Relaxed structures from a DFT study of the reaction MoO2Cl2 → MoO2Cl* + Cl* (dissociative adsorption) on bare monoclinic HfO2(-111)

They can include metastable forms and reference structures, such as a clean host or a free molecule. Learned potentials proposed many of the starting structures, and made any amorphous part.

A slab (Cl2Hf36MoO74), relaxed in r2SCAN+rVV10 with the first 36 atoms held:
113
Lattice="11.8704 0 0 -4.9449 11.0328 0 0 0 27.5" pbc="T T F"
O 7.925 3.174 6
O 2.319 6.852 6
O -3.286 10.529 6
O 10.59 0.415 6.448
O 4.985 4.093 6.448
O -0.62 7.771 6.448
O 4.385 0.5 6.553
O -1.22 4.177 6.553
O 5.045 7.855 6.553
O 8.164 0.628 6.949
Hf 9.442 2.306 6.904
O 2.559 4.306 6.949
Hf 3.837 5.984 6.904
O -3.046 7.983 6.949
Hf -1.768 9.662 6.904
O 1.771 1.988 7.136
O 8.036 5.665 7.136
O 2.431 9.343 7.136
Hf 3.791 2.556 7.16
Hf -1.815 6.234 7.16
Hf 4.451 9.911 7.16
Hf 6.25 0.095 7.445
Hf 0.579 0.316 7.425
Hf 0.645 3.773 7.445
Hf 6.844 3.994 7.425
Hf 6.91 7.45 7.445
Hf 1.239 7.671 7.425
O 5.826 2.099 7.943
O 0.221 5.776 7.943
O 6.486 9.454 7.943
O -0.571 2.208 8.154
O 5.695 5.886 8.154
O 0.089 9.564 8.154
O 8.513 3.061 8.492
O 2.908 6.738 8.492
O -2.697 10.416 8.492
O 3.735 2.898 9.132
O -1.867 6.589 9.124
O 4.4 10.248 9.127
O 6.638 0.178 9.499
O 1.035 3.859 9.498
O 7.302 7.54 9.5
O 0.229 0.264 9.729
O 6.491 3.944 9.733
O 0.887 7.629 9.738
Hf 5.484 2.033 10.029
Hf 6.149 9.373 10.028
Hf -0.12 5.708 10.052
O 4.215 0.43 10.191
O -1.394 4.103 10.164
O 4.872 7.786 10.189
Hf -0.282 2.25 10.265
Hf 5.985 5.928 10.279
Hf 0.364 9.606 10.302
Hf 8.541 3.545 10.498
Hf 2.93 7.181 10.48
Hf -2.672 10.904 10.486
O 9.647 1.672 10.569
O 4.047 5.347 10.571
O -1.56 9.036 10.61
Hf 8.383 0.101 10.721
Hf 2.756 3.772 10.756
Hf -2.819 7.416 10.753
O 1.761 1.846 11.039
O 8.021 5.516 11.046
O 2.441 9.182 11.034
O 7.217 1.917 11.274
O 1.627 5.605 11.28
O -3.977 9.288 11.282
O 4.512 2.877 11.647
O -1.146 6.499 11.629
O 5.184 10.243 11.63
O -0.262 2.754 12.267
O 6.019 6.438 12.283
O 0.461 10.152 12.328
O 8.832 3.545 12.598
O 3.245 7.263 12.617
O -2.339 10.97 12.618
O 2.41 3.72 12.838
O 3.093 11.028 12.808
O -3.179 7.356 12.863
Hf 2.183 9.06 13.17
Hf 1.398 1.834 13.329
Hf 7.616 1.985 13.327
Hf 7.68 5.45 13.339
O 0.807 7.536 13.301
Hf -3.593 9.368 13.308
Hf 2.004 5.721 13.41
O 0.246 0.132 13.563
Hf 4.485 3.253 13.605
O 6.499 3.765 13.603
Hf 5.155 10.605 13.593
Hf -1.161 6.89 13.663
O 0.097 5.169 13.829
Hf -0.626 10.912 13.849
O 5.735 1.415 13.938
Hf -1.199 3.494 13.864
Hf 5.102 7.15 13.898
O 6.399 8.849 13.879
O 3.986 5.231 14.112
O -1.66 8.997 14.086
O 9.482 1.593 14.209
O 3.969 9.075 14.247
O 3.272 1.721 14.274
O -2.359 5.302 14.304
O 0.319 2.61 14.763
O 6.615 6.266 14.776
O 1.101 9.747 14.884
Cl 2.279 6.977 15.789
O -0.683 7.254 15.87
Mo 0.326 8.638 16.191
Cl -1.126 10.53 16.539
O 0.875 8.639 17.772

A slab (Cl2Hf36MoO74), relaxed in r2SCAN+rVV10 with the first 36 atoms held:
113
Lattice="11.8704 0 0 -4.9449 11.0328 0 0 0 27.5" pbc="T T F"
O 7.925 3.174 6
O 2.319 6.852 6
O -3.286 10.529 6
O 10.59 0.415 6.448
O 4.985 4.093 6.448
O -0.62 7.771 6.448
O 4.385 0.5 6.553
O -1.22 4.177 6.553
O 5.045 7.855 6.553
O 8.164 0.628 6.949
Hf 9.442 2.306 6.904
O 2.559 4.306 6.949
Hf 3.837 5.984 6.904
O -3.046 7.983 6.949
Hf -1.768 9.662 6.904
O 1.771 1.988 7.136
O 8.036 5.665 7.136
O 2.431 9.343 7.136
Hf 3.791 2.556 7.16
Hf -1.815 6.234 7.16
Hf 4.451 9.911 7.16
Hf 6.25 0.095 7.445
Hf 0.579 0.316 7.425
Hf 0.645 3.773 7.445
Hf 6.844 3.994 7.425
Hf 6.91 7.45 7.445
Hf 1.239 7.671 7.425
O 5.826 2.099 7.943
O 0.221 5.776 7.943
O 6.486 9.454 7.943
O -0.571 2.208 8.154
O 5.695 5.886 8.154
O 0.089 9.564 8.154
O 8.513 3.061 8.492
O 2.908 6.738 8.492
O -2.697 10.416 8.492
O 3.727 2.858 9.123
O -1.87 6.577 9.131
O 4.397 10.258 9.14
O 6.636 0.169 9.512
O 1.026 3.854 9.485
O 7.296 7.542 9.502
O 0.226 0.259 9.733
O 6.493 3.94 9.727
O 0.888 7.632 9.737
Hf 5.504 2.019 10.039
Hf -0.128 5.702 10.032
Hf 6.131 9.39 10.053
O -1.396 4.115 10.197
O 4.876 7.784 10.197
O 4.23 0.421 10.279
Hf -0.279 2.243 10.265
Hf 5.985 5.916 10.264
Hf 0.363 9.605 10.326
Hf 8.532 3.53 10.504
O 4.032 5.349 10.526
Hf 2.936 7.188 10.453
Hf -2.677 10.881 10.499
O 9.659 1.679 10.575
O -1.579 9.03 10.563
Hf 2.762 3.757 10.719
Hf -2.842 7.432 10.744
Hf 8.397 0.107 10.772
O 1.765 1.824 11.039
O 8.037 5.514 11.031
O 2.446 9.188 11.037
O 7.237 1.918 11.274
O 1.603 5.589 11.258
O -3.988 9.281 11.298
O 4.517 2.947 11.59
O -1.071 6.593 11.647
O 5.176 10.237 11.681
O -0.24 2.774 12.253
O 6.013 6.371 12.275
O 0.384 9.896 12.413
O 3.193 7.194 12.543
O 8.783 3.579 12.635
O -2.358 10.915 12.656
O 2.428 3.694 12.799
O -3.184 7.343 12.83
O 3.084 11.011 12.866
Hf 2.187 8.998 13.149
Hf 1.366 1.798 13.328
Hf 7.693 5.433 13.337
Hf 1.998 5.664 13.324
Hf 7.595 2.003 13.407
Hf -3.614 9.33 13.355
O 5.586 1.375 13.539
O 0.219 0.105 13.599
Hf 4.453 3.208 13.558
O 6.454 3.761 13.642
Hf -1.126 6.912 13.62
Hf 5.121 10.566 13.707
Hf -1.201 3.482 13.846
O 0.095 5.171 13.807
O 0.928 7.491 13.753
Hf 5.101 7.084 13.879
O 6.392 8.816 13.932
Hf -0.671 10.894 13.914
O 9.587 1.62 14.074
O 3.868 5.286 14.205
O -1.717 8.929 14.221
O 3.956 8.871 14.175
O 3.221 1.728 14.252
O -2.321 5.368 14.312
O 0.323 2.629 14.756
O 6.624 6.24 14.775
O 1.522 10.009 14.925
O 7.222 1.653 15.577
O 3.974 10.681 15.897
Mo 7.265 0.016 16.166
Cl 4.432 0.125 16.442
Cl 2.172 10.782 18.404

A slab (Cl2Hf36MoO74), relaxed in r2SCAN+rVV10 with the first 36 atoms held:
113
Lattice="11.8704 0 0 -4.9449 11.0328 0 0 0 27.5" pbc="T T F"
O 7.924 3.174 6
O 2.319 6.852 6
O -3.286 10.529 6
O 10.59 0.416 6.448
O 4.985 4.093 6.448
O -0.62 7.771 6.448
O 4.385 0.5 6.553
O -1.22 4.177 6.553
O 5.045 7.855 6.553
O 8.164 0.628 6.949
Hf 9.442 2.306 6.904
O 2.559 4.306 6.949
Hf 3.837 5.984 6.904
O -3.046 7.983 6.949
Hf -1.768 9.662 6.904
O 1.771 1.988 7.136
O 8.036 5.665 7.136
O 2.431 9.343 7.136
Hf 3.79 2.556 7.16
Hf -1.815 6.234 7.16
Hf 4.451 9.911 7.16
Hf 6.25 0.095 7.445
Hf 0.579 0.316 7.425
Hf 0.645 3.773 7.445
Hf 6.844 3.994 7.425
Hf 6.91 7.45 7.445
Hf 1.239 7.671 7.425
O 5.826 2.098 7.943
O 0.221 5.776 7.943
O 6.486 9.454 7.943
O -0.571 2.208 8.154
O 5.695 5.886 8.154
O 0.09 9.564 8.154
O 8.513 3.06 8.492
O 2.908 6.738 8.492
O -2.697 10.416 8.492
O 3.733 2.882 9.136
O -1.862 6.572 9.129
O 4.389 10.254 9.129
O 6.631 0.165 9.506
O 1.04 3.866 9.498
O 7.296 7.53 9.492
O 0.224 0.264 9.728
O 6.489 3.941 9.731
O 0.896 7.631 9.733
Hf -0.113 5.695 10.032
Hf 6.136 9.378 10.024
Hf 5.487 2.034 10.062
O -1.401 4.117 10.174
O 4.874 7.785 10.187
O 4.223 0.419 10.254
Hf -0.28 2.254 10.259
Hf 5.982 5.915 10.275
Hf 0.366 9.6 10.305
Hf 8.53 3.526 10.506
Hf 2.936 7.207 10.476
Hf -2.681 10.885 10.479
O 9.659 1.675 10.581
O 4.036 5.361 10.571
O -1.577 9.022 10.556
Hf 8.372 0.108 10.744
Hf -2.837 7.422 10.73
Hf 2.788 3.754 10.766
O 1.766 1.83 11.04
O 8.028 5.507 11.035
O 2.431 9.196 11.073
O 7.227 1.912 11.273
O 1.621 5.621 11.283
O -4 9.26 11.266
O -1.068 6.579 11.642
O 5.167 10.228 11.632
O 4.521 2.899 11.663
O -0.215 2.838 12.23
O 6.003 6.404 12.283
O 0.389 9.951 12.375
O 8.828 3.574 12.634
O 3.211 7.285 12.609
O -2.385 10.865 12.582
O 8.024 -0.001 12.841
O 2.442 3.731 12.844
O -3.19 7.33 12.812
Hf 1.365 1.814 13.297
Hf 7.678 5.433 13.33
Hf 2.012 5.71 13.343
Hf 2.163 9.091 13.253
Hf -3.626 9.311 13.309
Hf 7.659 1.997 13.415
O 0.243 0.102 13.549
O 6.477 3.753 13.544
Hf -1.128 6.904 13.611
Hf 5.154 10.588 13.591
Hf 4.461 3.244 13.702
O 5.629 1.368 13.817
Hf -1.175 3.505 13.838
O 0.114 5.194 13.829
O 0.913 7.538 13.76
Hf -0.74 10.832 13.819
Hf 5.097 7.132 13.897
O 6.375 8.821 13.878
O 9.689 1.577 13.993
O 3.214 1.673 14.136
O 3.869 5.332 14.232
O -1.724 8.915 14.156
O -2.322 5.371 14.305
O 3.942 9.034 14.318
O 0.339 2.63 14.74
O 6.607 6.244 14.768
O 1.263 10.179 14.946
O 7.639 1.578 15.503
Mo 6.227 0.656 16.039
Cl 5.122 2.861 16.35
Cl -1.111 10.945 16.372
O 6.638 0.188 17.589

A slab (Cl2Hf36MoO74), relaxed in r2SCAN+rVV10 with the first 36 atoms held:
113
Lattice="11.8704 0 0 -4.9449 11.0328 0 0 0 27.5" pbc="T T F"
O 7.925 3.174 6
O 2.319 6.852 6
O -3.286 10.529 6
O 10.59 0.415 6.448
O 4.985 4.093 6.448
O -0.62 7.771 6.448
O 4.385 0.5 6.553
O -1.22 4.177 6.553
O 5.045 7.855 6.553
O 8.164 0.628 6.949
Hf 9.442 2.306 6.904
O 2.559 4.306 6.949
Hf 3.837 5.984 6.904
O -3.046 7.983 6.949
Hf -1.768 9.662 6.904
O 1.771 1.988 7.136
O 8.036 5.665 7.136
O 2.431 9.343 7.136
Hf 3.791 2.556 7.16
Hf -1.815 6.234 7.16
Hf 4.451 9.911 7.16
Hf 6.25 0.095 7.445
Hf 0.579 0.316 7.425
Hf 0.645 3.773 7.445
Hf 6.844 3.994 7.425
Hf 6.91 7.45 7.445
Hf 1.239 7.671 7.425
O 5.826 2.099 7.943
O 0.221 5.776 7.943
O 6.486 9.454 7.943
O -0.571 2.208 8.154
O 5.695 5.886 8.154
O 0.089 9.564 8.154
O 8.513 3.061 8.492
O 2.908 6.738 8.492
O -2.697 10.416 8.492
O 3.732 2.911 9.134
O -1.859 6.58 9.117
O 4.395 10.255 9.133
O 6.643 0.189 9.5
O 1.039 3.855 9.502
O 7.294 7.535 9.494
O 0.231 0.27 9.731
O 6.492 3.949 9.737
O 0.882 7.617 9.736
Hf 5.482 2.035 10.05
Hf -0.101 5.689 10.04
Hf 6.14 9.386 10.026
O 4.212 0.431 10.169
O -1.392 4.098 10.178
O 4.873 7.785 10.205
Hf -0.279 2.248 10.274
Hf 5.955 5.935 10.286
Hf 0.391 9.607 10.276
Hf 8.54 3.489 10.468
Hf 2.911 7.211 10.498
Hf -2.666 10.907 10.5
O 9.649 1.666 10.57
O 4.044 5.359 10.579
O -1.549 9.029 10.588
Hf -2.817 7.466 10.689
Hf 8.355 0.088 10.764
Hf 2.77 3.767 10.777
O 8.046 5.502 11.005
O 2.433 9.199 11.035
O 1.759 1.841 11.06
O 7.226 1.936 11.302
O 1.63 5.6 11.292
O -3.99 9.276 11.268
O 4.492 2.869 11.643
O -1.15 6.5 11.611
O 5.187 10.244 11.639
O -0.255 2.753 12.284
O 6.07 6.438 12.335
O 0.437 10.16 12.258
O 8.821 3.59 12.611
O 3.277 7.282 12.611
O -2.373 10.904 12.598
O 8.027 0.028 12.85
O -3.172 7.348 12.79
O 2.388 3.68 12.886
Hf 7.829 5.429 13.092
Hf 1.416 1.768 13.339
O 0.821 7.518 13.266
Hf -3.596 9.334 13.325
Hf 7.658 2.008 13.443
Hf 2.023 5.723 13.433
Hf 2.064 9.156 13.351
O 0.25 0.07 13.635
Hf 4.414 3.193 13.647
O 6.472 3.892 13.578
Hf -1.114 6.933 13.564
Hf 5.168 10.591 13.595
O 5.722 1.484 13.819
Hf 4.927 7.173 13.848
Hf -0.523 10.848 13.849
Hf -1.15 3.477 13.894
O 0.099 5.201 13.9
O 4.067 5.226 13.902
O 6.417 8.707 13.934
O 9.616 1.548 14.112
O -1.729 8.935 14.19
O 3.981 9.086 14.239
O 3.241 1.62 14.315
O -2.358 5.384 14.28
O 0.347 2.596 14.777
O 0.961 9.926 14.766
O 6.639 5.957 14.97
O 7.826 3.064 15.469
Cl 2.628 6.866 15.654
O 5.062 3.551 15.814
Mo 6.609 4.297 15.775
Cl 7.019 4.906 17.903

A slab (Cl2Hf36MoO74), relaxed in r2SCAN+rVV10 with the first 36 atoms held:
113
Lattice="11.8704 0 0 -4.9449 11.0328 0 0 0 27.5" pbc="T T F"
O 7.925 3.174 6
O 2.319 6.852 6
O -3.286 10.529 6
O 10.59 0.415 6.448
O 4.985 4.093 6.448
O -0.62 7.771 6.448
O 4.385 0.5 6.553
O -1.22 4.177 6.553
O 5.045 7.855 6.553
O 8.164 0.628 6.949
Hf 9.442 2.306 6.904
O 2.559 4.306 6.949
Hf 3.837 5.984 6.904
O -3.046 7.983 6.949
Hf -1.768 9.662 6.904
O 1.771 1.988 7.136
O 8.036 5.665 7.136
O 2.431 9.343 7.136
Hf 3.791 2.556 7.16
Hf -1.815 6.234 7.16
Hf 4.451 9.911 7.16
Hf 6.25 0.095 7.445
Hf 0.579 0.316 7.425
Hf 0.645 3.773 7.445
Hf 6.844 3.994 7.425
Hf 6.91 7.45 7.445
Hf 1.239 7.671 7.425
O 5.826 2.099 7.943
O 0.221 5.776 7.943
O 6.486 9.454 7.943
O -0.571 2.208 8.154
O 5.695 5.886 8.154
O 0.089 9.564 8.154
O 8.513 3.061 8.492
O 2.908 6.738 8.492
O -2.697 10.416 8.492
O 3.727 2.891 9.128
O -1.864 6.572 9.129
O 4.392 10.244 9.13
O 6.632 0.171 9.496
O 1.04 3.866 9.503
O 7.294 7.535 9.501
O 0.228 0.259 9.734
O 6.491 3.946 9.73
O 0.883 7.613 9.729
Hf 5.494 2.024 10.028
Hf -0.108 5.696 10.046
Hf 6.126 9.383 10.046
O 4.215 0.421 10.224
O -1.39 4.107 10.18
O 4.879 7.774 10.222
Hf -0.274 2.248 10.266
Hf 5.983 5.919 10.292
Hf 0.355 9.59 10.252
Hf 8.534 3.531 10.501
Hf 2.939 7.173 10.485
Hf -2.682 10.883 10.491
O 9.662 1.68 10.57
O 4.039 5.351 10.561
O -1.581 9.015 10.555
Hf 8.388 0.12 10.74
Hf -2.845 7.421 10.735
Hf 2.755 3.769 10.769
O 1.777 1.822 11.047
O 8.033 5.511 11.039
O 2.417 9.18 11.015
O 7.23 1.929 11.265
O 1.639 5.623 11.314
O -4.004 9.265 11.3
O 4.505 2.904 11.599
O -1.124 6.527 11.637
O 5.168 10.248 11.646
O -0.21 2.797 12.246
O 6.025 6.332 12.328
O 0.366 9.98 12.299
O 8.801 3.582 12.621
O -2.369 10.869 12.613
O 3.279 7.335 12.664
O -3.189 7.345 12.844
O 3.07 11.027 12.797
O 2.405 3.674 12.86
Hf 2.098 9.05 13.116
Hf 1.409 1.812 13.342
Hf 7.71 5.389 13.319
Hf -3.664 9.314 13.347
Hf 7.62 1.974 13.417
O 0.823 7.528 13.435
Hf 2.064 5.716 13.468
O 0.242 0.099 13.573
O 5.631 1.337 13.598
Hf 4.492 3.14 13.561
Hf -1.136 6.9 13.597
O 6.504 3.709 13.697
Hf 5.171 10.656 13.654
Hf -1.161 3.507 13.835
Hf -0.642 10.816 13.8
O 4.089 5.122 13.944
O 0.136 5.199 13.866
O 6.239 8.803 13.855
O 9.642 1.633 13.988
Hf 5.118 6.977 13.998
O -1.743 8.962 14.245
O 3.259 1.61 14.319
O -2.307 5.344 14.301
O 3.64 9.338 14.529
O 0.339 2.611 14.753
O 6.68 6.206 14.813
O 1.132 9.98 14.849
O 7.452 1.194 15.5
Cl 2.749 6.778 15.726
Mo 2.661 10.511 15.851
Cl 5.069 10.796 16.376
O 2.238 10.19 17.437

A slab (Cl2Hf36MoO74), relaxed in r2SCAN+rVV10 with the first 36 atoms held:
113
Lattice="11.8704 0 0 -4.9449 11.0328 0 0 0 27.5" pbc="T T F"
O 7.925 3.174 6
O 2.319 6.852 6
O -3.286 10.529 6
O 10.59 0.415 6.448
O 4.985 4.093 6.448
O -0.62 7.771 6.448
O 4.385 0.5 6.553
O -1.22 4.177 6.553
O 5.045 7.855 6.553
O 8.164 0.628 6.949
Hf 9.442 2.306 6.904
O 2.559 4.306 6.949
Hf 3.837 5.984 6.904
O -3.046 7.983 6.949
Hf -1.768 9.662 6.904
O 1.771 1.988 7.136
O 8.036 5.665 7.136
O 2.431 9.343 7.136
Hf 3.791 2.556 7.16
Hf -1.815 6.234 7.16
Hf 4.451 9.911 7.16
Hf 6.25 0.095 7.445
Hf 0.579 0.316 7.425
Hf 0.645 3.773 7.445
Hf 6.844 3.994 7.425
Hf 6.91 7.45 7.445
Hf 1.239 7.671 7.425
O 5.826 2.099 7.943
O 0.221 5.776 7.943
O 6.486 9.454 7.943
O -0.571 2.208 8.154
O 5.695 5.886 8.154
O 0.089 9.564 8.154
O 8.513 3.061 8.492
O 2.908 6.738 8.492
O -2.697 10.416 8.492
O 3.729 2.883 9.133
O -1.87 6.578 9.127
O 4.404 10.248 9.124
O 6.633 0.18 9.502
O 1.035 3.86 9.499
O 7.299 7.535 9.499
O 0.228 0.262 9.733
O 6.489 3.939 9.729
O 0.884 7.629 9.744
Hf 5.484 2.032 10.029
Hf 6.149 9.37 10.03
Hf -0.118 5.711 10.056
O 4.22 0.426 10.231
O -1.391 4.107 10.186
O 4.875 7.78 10.203
Hf -0.276 2.248 10.266
Hf 5.986 5.919 10.273
Hf 0.355 9.612 10.325
Hf 8.542 3.541 10.499
O 4.04 5.342 10.549
Hf 2.929 7.164 10.468
Hf -2.674 10.897 10.497
O 9.65 1.672 10.557
O -1.572 9.036 10.589
Hf 8.391 0.108 10.706
Hf 2.753 3.771 10.76
Hf -2.823 7.417 10.751
O 1.763 1.842 11.041
O 8.021 5.505 11.036
O 2.457 9.178 10.999
O 7.22 1.913 11.275
O 1.619 5.61 11.291
O -3.981 9.279 11.279
O 4.522 2.898 11.637
O -1.116 6.548 11.639
O 5.179 10.239 11.632
O -0.273 2.722 12.268
O 5.997 6.386 12.284
O 0.449 10.041 12.378
O 8.823 3.538 12.604
O 3.206 7.246 12.611
O -2.371 10.959 12.644
O 2.404 3.713 12.834
O -3.228 7.317 12.838
O 3.091 11.008 12.796
Hf 2.213 9.076 13.098
Hf 1.386 1.811 13.328
Hf 7.606 1.965 13.334
Hf 7.669 5.421 13.337
Hf -3.612 9.349 13.311
Hf 2.022 5.684 13.448
O 0.826 7.549 13.539
O 0.221 0.114 13.584
Hf 4.488 3.228 13.599
O 6.502 3.73 13.643
Hf 5.148 10.583 13.603
Hf -1.218 6.885 13.666
O 0.083 5.151 13.787
O 5.73 1.354 13.904
Hf -1.197 3.487 13.862
Hf 5.102 7.12 13.894
O 6.368 8.822 13.867
O -1.718 8.933 14.023
Hf -0.686 10.889 13.96
O 3.994 5.209 14.116
O 9.469 1.566 14.207
O 3.262 1.737 14.23
O 9.494 5.298 14.318
O 3.941 9.039 14.268
O 0.312 2.606 14.763
O 6.609 6.25 14.776
O 1.208 9.569 14.965
O 2.214 6.735 15.454
O -0.547 7.227 15.783
Mo 1.012 7.971 15.81
Cl -1.13 10.716 16.359
Cl 1.444 8.451 17.953

A slab (Cl2Hf36MoO74), relaxed in r2SCAN+rVV10 with the first 36 atoms held:
113
Lattice="11.8704 0 0 -4.9449 11.0328 0 0 0 27.5" pbc="T T F"
O 7.924 3.174 6
O 2.319 6.852 6
O -3.286 10.529 6
O 10.59 0.416 6.448
O 4.985 4.093 6.448
O -0.62 7.771 6.448
O 4.385 0.5 6.553
O -1.22 4.177 6.553
O 5.045 7.855 6.553
O 8.164 0.628 6.949
Hf 9.442 2.306 6.904
O 2.559 4.306 6.949
Hf 3.837 5.984 6.904
O -3.046 7.983 6.949
Hf -1.768 9.662 6.904
O 1.771 1.988 7.136
O 8.036 5.665 7.136
O 2.431 9.343 7.136
Hf 3.79 2.556 7.16
Hf -1.815 6.234 7.16
Hf 4.451 9.911 7.16
Hf 6.25 0.095 7.445
Hf 0.579 0.316 7.425
Hf 0.645 3.773 7.445
Hf 6.844 3.994 7.425
Hf 6.91 7.45 7.445
Hf 1.239 7.671 7.425
O 5.826 2.098 7.943
O 0.221 5.776 7.943
O 6.486 9.454 7.943
O -0.571 2.208 8.154
O 5.695 5.886 8.154
O 0.09 9.564 8.154
O 8.513 3.06 8.492
O 2.908 6.738 8.492
O -2.697 10.416 8.492
O 3.739 2.889 9.126
O -1.871 6.579 9.134
O 4.392 10.26 9.125
O 6.633 0.175 9.497
O 1.036 3.87 9.496
O 7.299 7.527 9.501
O 0.223 0.261 9.738
O 6.499 3.943 9.729
O 0.886 7.62 9.727
Hf 5.501 2.014 10.037
Hf -0.13 5.705 10.028
Hf 6.146 9.384 10.052
O 4.214 0.428 10.236
O -1.398 4.109 10.175
O 4.887 7.769 10.192
Hf -0.269 2.248 10.275
Hf 5.989 5.91 10.266
Hf 0.346 9.605 10.27
Hf 8.537 3.527 10.508
Hf 2.952 7.198 10.464
O -1.578 9.021 10.549
Hf -2.697 10.872 10.505
O 9.671 1.675 10.605
O 4.035 5.359 10.565
Hf 8.387 0.106 10.744
Hf 2.768 3.753 10.734
Hf -2.855 7.449 10.768
O 1.79 1.827 11.033
O 2.405 9.189 11.017
O 8.035 5.517 11.05
O 7.232 1.913 11.283
O 1.634 5.628 11.284
O -3.992 9.266 11.296
O 4.537 2.938 11.604
O -1.097 6.556 11.64
O 5.097 10.17 11.622
O -0.164 2.869 12.232
O 5.999 6.304 12.309
O 0.373 9.99 12.328
O 8.783 3.59 12.627
O 3.276 7.34 12.632
O -2.348 10.893 12.633
O 2.456 3.695 12.824
O -3.223 7.359 12.869
O 3.089 11.006 12.857
Hf 2.076 9.058 13.12
O 0.158 0.155 13.215
Hf 1.417 1.793 13.345
Hf 7.738 5.408 13.321
Hf 2.039 5.691 13.329
Hf 7.602 1.983 13.434
Hf -3.611 9.362 13.458
O 5.615 1.375 13.611
Hf 4.494 3.204 13.571
Hf -1.102 6.883 13.6
O 0.924 7.481 13.638
Hf 5.192 10.681 13.607
O 6.495 3.747 13.728
Hf -1.154 3.494 13.825
O 0.176 5.165 13.89
Hf 5.162 7.049 13.913
O 6.244 8.852 13.855
Hf -0.683 10.838 13.868
O 9.643 1.649 13.963
O -1.532 8.843 14.027
O 3.893 5.306 14.22
O 3.294 1.727 14.277
O -2.293 5.338 14.303
O 3.573 9.16 14.602
O 0.321 2.564 14.746
O 6.667 6.244 14.787
O 1.128 10.011 14.867
O 7.484 1.19 15.499
Cl -3.106 10.533 15.64
Mo 2.682 10.495 15.831
Cl 5.104 10.78 16.279
O 2.294 10.157 17.423
